Relaxed point defects in Zr7O11N2 (P1)

Each is one defect in a periodic cell, named by the atoms that it adds and removes. Nearby atoms may have rearranged, and its site needn't be the most stable one. Unless it was free, the lattice is the bulk crystal's, which may come from another functional.

N in place of one O atom (N17O87Zr56, charge -1), relaxed in r2SCAN:
160
Lattice="-8.0778 -6.0001 7.485 8.0828 -5.9727 7.5746 4.8512 9.4493 7.5766" pbc="T T T"
O 2.115 1.175 3.328
O 2.458 -1.277 3.362
O 1.921 3.662 3.658
O -0.17 -1.516 3.825
Zr 3.657 -2.868 4.051
N -0.462 1.104 4.093
O -2.614 -1.235 4.719
Zr 1.239 -0.132 4.777
O -2.737 -3.828 5.187
O 5.343 -3.814 5.233
Zr -1.079 -2.696 5.381
O 3.075 -1.808 5.762
O 3.332 0.855 5.799
O 0.167 -4.269 6.191
O 0.62 -1.665 6.21
O 2.6 3.467 6.198
O 3.033 6.047 6.235
N 0.696 1.007 6.53
Zr 4.609 -0.808 6.745
Zr 2 -3.143 6.938
Zr 4.414 4.561 6.95
O -1.962 0.615 7.054
O 6.128 0.612 7.069
N -1.833 -2.063 7.341
N 6.26 -2.032 7.385
Zr 2.4 1.697 7.59
O -3.699 -4.785 7.941
Zr -0.186 -0.462 7.871
O 4.381 -4.759 7.984
O -4.456 -2.233 8.092
O 3.62 -2.211 8.125
O 6.054 5.498 8.152
O -6.491 -4.696 8.359
O 1.596 -4.703 8.396
O 3.961 0.382 8.435
O 4.012 3.038 8.432
O 1.093 -2.122 8.699
O 3.547 5.663 8.737
O -1.033 -4.704 8.936
Zr -2.667 -3.241 8.882
Zr 5.404 -3.216 8.931
O 1.396 3.069 8.948
O 7.043 -4.678 8.972
N 1.435 0.446 8.982
O 3.878 8.175 9.025
Zr -4.978 -6.012 9.274
Zr 3.1 -6.002 9.315
Zr 5.515 1.713 9.342
O -3.423 -7.356 9.562
O 4.663 -7.335 9.608
O -1.06 0.327 9.615
O 7.086 0.383 9.623
Zr 2.704 -1.023 9.661
Zr 5.176 6.669 9.705
Zr 0.498 -3.677 10.074
Zr 8.572 -3.655 10.117
Zr 2.917 4.05 10.109
O -1.136 -2.427 10.186
O 6.958 -2.376 10.198
O 1.301 5.335 10.185
O -3.64 -2.102 10.462
O 4.452 -2.085 10.509
O 6.866 5.629 10.524
Zr -1.782 -6.173 10.609
Zr 6.297 -6.154 10.649
O -3.381 -4.807 10.556
O 4.697 -4.78 10.591
Zr 0.653 1.516 10.598
O -0.968 2.918 10.556
O 7.13 2.942 10.622
Zr 8.716 1.56 10.675
O 2.468 -7.26 10.899
O 2.119 -4.816 10.857
O -3.233 0.443 10.885
O 4.905 0.475 10.939
O 4.546 2.91 10.885
O 1.913 -2.324 11.191
O 4.359 5.401 11.217
O -0.158 -7.513 11.354
O 2.276 0.206 11.413
Zr -1.988 -1.129 11.548
Zr 3.663 -8.852 11.587
N -0.448 -4.901 11.646
Zr 6.073 -1.139 11.607
N 1.983 2.828 11.659
Zr -4.5 -3.547 11.926
Zr 3.58 -3.518 11.942
Zr 6.006 4.188 11.976
O -2.611 -7.234 12.24
Zr 1.255 -6.128 12.317
O -0.195 0.474 12.266
O 7.889 0.521 12.32
Zr 3.671 1.589 12.337
O -0.316 -2.088 12.757
O 7.757 -2.068 12.788
Zr -1.074 -8.692 12.898
N -2.865 -2.719 12.918
Zr 1.351 -0.975 12.923
N -0.443 5.001 12.939
N 5.203 -2.698 12.965
Zr 9.429 -0.963 12.966
N 7.636 5.014 12.982
O 3.079 -7.785 13.302
O 3.329 -5.118 13.314
O -2.59 -0.084 13.274
O 5.498 -0.071 13.326
O -2.327 2.581 13.297
O 5.755 2.598 13.348
Zr -1.031 -3.846 13.485
Zr 7.048 -3.833 13.533
Zr 1.396 3.864 13.505
Zr 9.466 3.888 13.563
O 0.171 -10.26 13.718
O 0.621 -7.669 13.737
O 2.592 -2.542 13.742
O 3.046 0.051 13.779
N 0.704 -5.014 14.109
N 3.12 2.705 14.134
Zr -1.043 0.899 14.248
N 11.197 2.724 14.182
Zr 4.629 -6.8 14.285
Zr 7.038 0.918 14.299
Zr 2.009 -9.134 14.464
Zr 4.428 -1.417 14.49
O 0.456 2.34 14.597
O 8.531 2.363 14.66
N 0.605 -0.31 14.9
N 8.684 -0.291 14.941
Zr 2.42 -4.267 15.068
Zr 4.841 3.451 15.097
Zr 12.919 3.47 15.138
Zr -0.239 -6.491 15.383
Zr 2.181 1.224 15.411
O -1.269 -3.058 15.495
O 6.815 -3.038 15.535
Zr 10.264 1.239 15.457
O 6.053 -0.491 15.686
O -1.755 2.106 15.927
O 3.902 -5.599 15.951
O 4.015 -2.948 15.961
O 6.323 2.111 15.981
O 1.125 -8.046 16.24
O 3.545 -0.332 16.277
Zr -0.246 -1.513 16.434
O 1.457 -5.532 16.532
O 1.395 -2.965 16.487
Zr 7.841 -1.496 16.483
O 3.877 2.18 16.556
Zr 5.527 -4.269 16.881
Zr 2.758 -7.036 17.217
Zr 5.177 0.678 17.237
Zr 2.919 -1.942 17.632
O 1.298 -0.672 17.713
O 6.871 -0.356 18.058
O 4.537 -3.082 18.421
O 4.36 -0.597 18.747
O 2.248 -5.777 18.911
N 1.971 -3.158 19.196
Zr 6.015 -1.806 19.499
Zr 3.663 -4.397 19.869
